Relaxed structures: I4/mmm Ba2ZrS4(101) on R-3m GeSb2Te4(0001)

4 cells of Ba2ZrS4(101) on 10 of GeSb2Te4(0001), with [11-1] along [1-210]; the film is strained by +0.1% and −4.2% in the plane and +1.3% along its normal. The learned potential PET-MAD placed the film on the substrate, for up to three pairs of terminations. DFT then relaxed up to 6 Å on each side of the interface, with the rest of the substrate held and the rest of the film rigid, and the same atoms of each slab alone.

The interface (40 Ba, 20 Ge, 80 S, 40 Sb, 80 Te and 20 Zr atoms), relaxed in r2SCAN+rVV10:
280
Lattice="-8.5197 0 0 -2.1299 -18.4456 0 0 0 64" pbc="T T F"
Te -6.388 -15.986 6.994
Te -2.128 -15.986 6.994
Te -8.518 -12.297 6.994
Te -4.258 -12.297 6.994
Te -6.388 -8.607 6.994
Te -2.128 -8.607 6.994
Te -8.518 -4.918 6.994
Te -4.258 -4.918 6.994
Te -6.388 -1.229 6.994
Te -2.128 -1.229 6.994
Sb -8.514 -17.214 8.694
Sb -4.254 -17.214 8.694
Sb -6.384 -13.525 8.694
Sb -2.124 -13.525 8.694
Sb -8.514 -9.836 8.694
Sb -4.254 -9.836 8.694
Sb -6.384 -6.146 8.694
Sb -2.124 -6.146 8.694
Sb -8.514 -2.457 8.694
Sb -4.254 -2.457 8.694
Te -10.648 -18.443 10.704
Te -6.388 -18.443 10.704
Te -8.518 -14.754 10.704
Te -4.258 -14.754 10.704
Te -6.388 -11.065 10.704
Te -2.129 -11.065 10.704
Te -8.518 -7.376 10.704
Te -4.258 -7.376 10.704
Te -6.388 -3.687 10.704
Te -2.129 -3.687 10.704
Ge -6.39 -15.986 12.36
Ge -2.13 -15.986 12.36
Ge -8.52 -12.297 12.36
Ge -4.26 -12.297 12.36
Ge -6.39 -8.608 12.36
Ge -2.13 -8.608 12.36
Ge -8.52 -4.919 12.36
Ge -4.26 -4.919 12.36
Ge -6.39 -1.23 12.36
Ge -2.13 -1.23 12.36
Te -8.52 -17.216 14.049
Te -4.26 -17.216 14.049
Te -6.39 -13.527 14.049
Te -2.13 -13.527 14.049
Te -8.52 -9.838 14.049
Te -4.26 -9.838 14.049
Te -6.39 -6.149 14.049
Te -2.13 -6.149 14.049
Te -8.52 -2.459 14.049
Te -4.26 -2.459 14.049
Sb -8.52 -14.757 16.058
Sb -4.26 -14.757 16.058
Sb -6.39 -11.067 16.058
Sb -2.13 -11.067 16.058
Sb -8.52 -7.378 16.058
Sb -4.26 -7.378 16.058
Sb -6.39 -3.689 16.058
Sb -2.13 -3.689 16.058
Sb -4.26 0 16.058
Sb 0 0 16.058
Te -6.39 -15.986 17.758
Te -2.13 -15.986 17.758
Te -8.52 -12.297 17.758
Te -4.26 -12.297 17.758
Te -6.39 -8.608 17.758
Te -2.13 -8.608 17.758
Te -8.52 -4.919 17.758
Te -4.26 -4.919 17.758
Te -6.39 -1.23 17.758
Te -2.13 -1.23 17.758
Te -8.52 -17.216 20.713
Te -4.26 -17.216 20.713
Te -6.39 -13.527 20.713
Te -2.13 -13.527 20.713
Te -8.52 -9.838 20.713
Te -4.26 -9.838 20.713
Te -6.39 -6.149 20.713
Te -2.13 -6.149 20.713
Te -8.52 -2.459 20.713
Te -4.26 -2.459 20.713
Sb -8.52 -14.757 22.413
Sb -4.26 -14.757 22.413
Sb -6.39 -11.067 22.413
Sb -2.13 -11.067 22.413
Sb -8.52 -7.378 22.413
Sb -4.26 -7.378 22.413
Sb -6.39 -3.689 22.413
Sb -2.13 -3.689 22.413
Sb -4.26 0 22.413
Sb 0 0 22.413
Te -6.39 -15.986 24.421
Te -2.13 -15.986 24.421
Te -8.52 -12.297 24.421
Te -4.26 -12.297 24.421
Te -6.39 -8.608 24.421
Te -2.13 -8.608 24.421
Te -8.52 -4.919 24.421
Te -4.26 -4.919 24.421
Te -6.39 -1.23 24.421
Te -2.13 -1.23 24.421
Ge -8.52 -17.216 26.11
Ge -4.26 -17.216 26.11
Ge -6.39 -13.527 26.11
Ge -2.13 -13.527 26.11
Ge -8.52 -9.838 26.11
Ge -4.26 -9.838 26.11
Ge -6.39 -6.149 26.11
Ge -2.13 -6.149 26.11
Ge -8.52 -2.459 26.11
Ge -4.26 -2.459 26.11
Te -2.129 -3.663 27.724
Te -8.539 -14.769 27.815
Te -6.395 -11.108 27.759
Te -2.123 -11.098 27.794
Te -8.538 -7.379 27.758
Te -4.258 -7.394 27.755
Te -6.396 -3.658 27.788
Te -4.257 -0.014 27.806
Te -4.28 -14.772 27.858
Te -0.007 -0.002 27.882
Sb -6.378 -8.706 29.704
Sb -4.171 -4.905 29.722
Sb -8.578 -4.847 29.664
Sb -2.154 -16.018 29.79
Sb -8.47 -12.201 29.81
Sb -2.098 -8.596 29.836
Sb -2.112 -1.259 29.783
Sb -6.432 -15.913 29.85
Sb -4.3 -12.278 29.855
Sb -6.402 -1.29 29.972
Te -6.401 -6.16 31.135
Te -4.336 -17.308 31.454
Te -2.123 -13.372 31.485
Te -4.296 -9.788 31.537
Te -2.109 -6.153 31.475
Te -8.561 -17.229 31.632
Te -6.38 -13.518 31.604
Te -8.497 -9.798 31.555
Te -4.257 -2.578 31.594
Te -8.542 -2.52 31.577
Ba -2.981 -15.491 34.094
Ba -6.223 -6.23 34.404
S -8.653 -14.532 34.52
S -7.293 -11.32 34.733
S -8.936 -7.064 34.737
S -3.379 -5.344 34.685
S -5.679 -16.194 34.825
S -2.26 -10.11 34.759
S -1.901 -2.11 34.789
S -5.383 -0.84 34.807
Zr -7.986 -16.908 35.194
Zr -9.48 -12.218 35.164
Zr -4.107 -2.944 35.154
Zr -2.688 -7.749 35.274
S -10.309 -17.393 36.111
S -3.211 -13.221 36.087
S -4.99 -8.25 36.231
S -6.435 -3.873 36.162
Ba -6.146 -13.685 36.834
Ba -0.842 -4.442 36.878
Ba -4.555 -18.328 37.021
Ba -7.766 -9.168 37.027
S -7.416 -16.681 37.568
S -8.988 -12.101 37.557
S -2.056 -7.498 37.583
S -3.652 -2.852 37.567
Ba -6.459 -1.209 38.131
Ba -3.266 -10.474 38.165
Ba -10.169 -15.016 38.341
Ba -4.841 -5.76 38.375
S -4.403 -15.704 39.298
S -5.992 -11.1 39.25
S -7.604 -6.479 39.282
S -0.657 -1.876 39.26
Zr -6.728 -16.482 39.973
S -7.533 -14.177 39.971
Zr -8.325 -11.87 39.973
S -9.13 -9.565 39.971
Zr -1.403 -7.259 39.973
S -2.208 -4.954 39.971
Zr -3.001 -2.648 39.973
S -3.805 -0.343 39.971
S -9.04 -17.226 40.742
S -2.118 -12.615 40.742
S -3.716 -8.003 40.742
S -5.313 -3.392 40.742
Ba -3.262 -17.954 41.708
Ba -4.859 -13.342 41.708
Ba -6.457 -8.731 41.708
Ba -8.054 -4.12 41.708
S -6.038 -16.276 42.371
S -7.636 -11.665 42.371
S -9.233 -7.053 42.371
S -2.311 -2.442 42.371
Ba -8.81 -14.591 43.029
Ba -1.887 -9.98 43.029
Ba -3.485 -5.369 43.029
Ba -5.082 -0.757 43.029
S -3.028 -15.314 44.004
S -4.625 -10.702 44.004
S -6.223 -6.091 44.004
S -7.82 -1.48 44.004
S -4.545 -18.373 44.762
Zr -5.338 -16.067 44.765
S -6.142 -13.762 44.762
Zr -6.935 -11.455 44.765
S -7.74 -9.15 44.762
Zr -8.532 -6.844 44.765
S -0.818 -4.539 44.762
Zr -1.61 -2.232 44.765
S -7.65 -16.811 45.534
S -9.247 -12.199 45.534
S -2.325 -7.588 45.534
S -3.923 -2.977 45.534
Ba -10.391 -17.539 46.499
Ba -3.469 -12.927 46.499
Ba -5.067 -8.316 46.499
Ba -6.664 -3.704 46.499
S -4.648 -15.861 47.163
S -6.246 -11.25 47.163
S -7.843 -6.638 47.163
S -0.921 -2.027 47.163
Ba -7.419 -14.176 47.82
Ba -9.017 -9.565 47.82
Ba -2.095 -4.954 47.82
Ba -3.692 -0.342 47.82
S -10.157 -14.899 48.795
S -3.235 -10.287 48.795
S -4.832 -5.676 48.795
S -6.43 -1.064 48.795
S -3.155 -17.958 49.554
Zr -3.947 -15.651 49.556
S -4.752 -13.346 49.554
Zr -5.545 -11.04 49.556
S -6.35 -8.735 49.554
Zr -7.142 -6.429 49.556
S -7.947 -4.123 49.554
Zr -0.22 -1.817 49.556
S -6.26 -16.396 50.325
S -7.857 -11.784 50.325
S -0.935 -7.173 50.325
S -2.532 -2.561 50.325
Ba -9.001 -17.123 51.291
Ba -2.079 -12.512 51.291
Ba -3.676 -7.901 51.291
Ba -5.274 -3.289 51.291
S -3.299 -15.409 51.98
S -4.855 -10.871 51.975
S -6.494 -6.187 51.98
S -8.05 -1.648 51.975
Ba -6.063 -13.732 52.441
Ba -0.738 -4.509 52.441
Ba -4.403 -18.409 52.551
Ba -7.598 -9.186 52.551
S -8.839 -14.356 53.501
S -1.859 -10.019 53.501
S -3.515 -5.133 53.501
S -5.054 -0.797 53.501
S -10.217 -17.521 54.124
S -4.893 -8.299 54.124
Zr -2.596 -15.226 54.481
S -3.632 -13.025 54.463
Zr -4.189 -10.654 54.493
Zr -5.791 -6.003 54.481
S -6.827 -3.802 54.463
Zr -7.384 -1.431 54.493
S -4.733 -16.373 55.147
S -7.928 -7.15 55.147
S -6.608 -11.138 55.155
S -1.284 -1.915 55.155
Ba -7.664 -16.612 55.505
Ba -2.34 -7.389 55.505
Ba -9.429 -12.099 55.742
Ba -4.104 -2.877 55.742
S -10.111 -15.11 56.786
S -3.299 -10.1 56.786
S -4.787 -5.887 56.786
S -6.494 -0.878 56.786
Ba -2.881 -17.938 57.023
Ba -6.076 -8.715 57.023

The strained slab of I4/mmm Ba2ZrS4(101) alone (40 Ba, 80 S and 20 Zr atoms), relaxed in r2SCAN+rVV10:
140
Lattice="-8.5197 0 0 -2.1299 -18.4456 0 0 0 38.4" pbc="T T F"
Ba -3.039 -15.409 7.65
Ba -6.235 -6.173 7.651
S -8.701 -14.536 8.027
S -3.376 -5.305 8.044
S -5.674 -16.15 8.54
S -8.873 -6.927 8.529
S -7.202 -11.368 8.573
S -2.141 -10.035 8.585
S -1.881 -2.131 8.572
S -5.343 -0.809 8.567
Zr -7.986 -16.863 8.925
Zr -9.407 -12.206 8.883
Zr -2.664 -7.642 8.928
Zr -4.084 -2.972 8.883
S -10.366 -17.299 9.686
S -3.186 -13.231 9.707
S -5.047 -8.076 9.675
S -6.387 -3.997 9.709
Ba -6.102 -13.665 10.587
Ba -0.784 -4.44 10.578
Ba -4.571 -18.319 10.685
Ba -7.77 -9.1 10.674
S -7.481 -16.652 11.277
S -9.012 -12.127 11.281
S -2.16 -7.429 11.277
S -3.691 -2.897 11.28
Ba -3.264 -10.444 11.822
Ba -6.463 -1.217 11.817
Ba -10.202 -15.001 12.025
Ba -4.88 -5.774 12.02
S -5.998 -11.076 12.934
S -0.674 -1.853 12.934
S -4.433 -15.688 12.972
S -7.63 -6.467 12.967
Zr -6.743 -16.466 13.67
S -7.548 -14.161 13.667
Zr -8.341 -11.854 13.67
S -9.146 -9.549 13.667
Zr -1.419 -7.243 13.67
S -2.223 -4.938 13.667
Zr -3.016 -2.632 13.67
S -3.821 -0.327 13.667
S -9.056 -17.21 14.439
S -2.133 -12.599 14.439
S -3.731 -7.987 14.439
S -5.328 -3.376 14.439
Ba -3.277 -17.938 15.404
Ba -4.875 -13.327 15.404
Ba -6.472 -8.715 15.404
Ba -8.07 -4.104 15.404
S -6.054 -16.26 16.068
S -7.651 -11.649 16.068
S -9.249 -7.038 16.068
S -2.326 -2.426 16.068
Ba -8.825 -14.576 16.725
Ba -1.903 -9.964 16.725
Ba -3.5 -5.353 16.725
Ba -5.098 -0.741 16.725
S -3.043 -15.298 17.7
S -4.641 -10.686 17.7
S -6.238 -6.075 17.7
S -7.836 -1.464 17.7
S -4.561 -18.357 18.459
Zr -5.353 -16.051 18.461
S -6.158 -13.746 18.459
Zr -6.95 -11.439 18.461
S -7.755 -9.134 18.459
Zr -8.548 -6.828 18.461
S -0.833 -4.523 18.459
Zr -1.626 -2.216 18.461
S -7.665 -16.795 19.23
S -9.263 -12.184 19.23
S -2.341 -7.572 19.23
S -3.938 -2.961 19.23
Ba -10.407 -17.523 20.196
Ba -3.485 -12.911 20.196
Ba -5.082 -8.3 20.196
Ba -6.679 -3.689 20.196
S -4.664 -15.845 20.859
S -6.261 -11.234 20.859
S -7.859 -6.622 20.859
S -0.936 -2.011 20.859
Ba -7.435 -14.16 21.517
Ba -9.032 -9.549 21.517
Ba -2.11 -4.938 21.517
Ba -3.707 -0.326 21.517
S -10.173 -14.883 22.492
S -3.251 -10.271 22.492
S -4.848 -5.66 22.492
S -6.445 -1.048 22.492
S -3.17 -17.942 23.25
Zr -3.963 -15.636 23.253
S -4.768 -13.33 23.25
Zr -5.56 -11.024 23.253
S -6.365 -8.719 23.25
Zr -7.157 -6.413 23.253
S -7.963 -4.108 23.25
Zr -0.235 -1.801 23.253
S -6.275 -16.38 24.021
S -7.873 -11.768 24.021
S -0.95 -7.157 24.021
S -2.548 -2.546 24.021
Ba -9.017 -17.108 24.987
Ba -2.094 -12.496 24.987
Ba -3.692 -7.885 24.987
Ba -5.289 -3.273 24.987
S -3.314 -15.394 25.677
S -4.87 -10.855 25.672
S -6.509 -6.171 25.677
S -8.065 -1.632 25.672
Ba -6.078 -13.716 26.138
Ba -0.754 -4.493 26.138
Ba -4.418 -18.393 26.247
Ba -7.613 -9.17 26.247
S -8.855 -14.34 27.198
S -1.875 -10.004 27.197
S -3.53 -5.117 27.198
S -5.069 -0.781 27.197
S -10.233 -17.505 27.821
S -4.908 -8.283 27.821
Zr -2.612 -15.21 28.177
S -3.648 -13.009 28.16
Zr -4.204 -10.638 28.19
Zr -5.807 -5.987 28.177
S -6.843 -3.786 28.16
Zr -7.399 -1.415 28.19
S -4.748 -16.357 28.844
S -7.943 -7.134 28.844
S -6.624 -11.122 28.851
S -1.299 -1.899 28.851
Ba -7.68 -16.596 29.201
Ba -2.355 -7.373 29.201
Ba -9.444 -12.083 29.438
Ba -4.119 -2.861 29.438
S -10.127 -15.094 30.483
S -3.315 -10.085 30.483
S -4.802 -5.871 30.483
S -6.51 -0.862 30.483
Ba -2.897 -17.922 30.719
Ba -6.092 -8.699 30.719
